Relaxed surfaces of Cr5Se4Te4 (C2/m)

Miller indices refer to the conventional cell with roughly a = 12.3 Å, b = 7.6 Å, c = 8.4 Å, beta = 129.8°. A slab's termination, or an adsorbate's site, needn't be the most stable one. Unless it was free, the lattice is the bulk crystal's, which may come from another functional.

A (001) slab (10 Cr, 8 Se and 8 Te atoms, net moment 28 μB), relaxed in r2SCAN with the first 9 atoms held:
26
Lattice="7.1067 0 0 -3.2457 6.3222 0 0 0 26.3648" pbc="T T F"
Cr 4.865 1.369 11.511
Cr 2.141 3.032 11.537
Cr -0.582 4.695 11.564
Se -0.163 2.395 12.597
Se 1.655 5.373 12.597
Te 3.526 2.187 13.788
Te -1.843 5.466 13.768
Cr -1.217 3.114 14.851
Cr 0.535 5.983 14.851
Te -1.269 5.115 6.857
Te 3.359 2.289 7.092
Cr 3.62 0.084 8.461
Cr 5.44 3.064 8.461
Te 6.134 0.594 9.186
Te 0.866 3.811 9.23
Se 2.546 0.702 10.565
Se 4.4 3.737 10.565
Te 6.116 0.605 15.848
Te 1.196 3.609 15.867
Se 2.772 0.323 17.178
Se 4.84 3.708 17.178
Cr -2.846 6.078 17.966
Cr 0.066 4.3 18.076
Cr 4.915 1.338 18.158
Se 0.005 1.991 19.13
Se 2.092 5.409 19.13
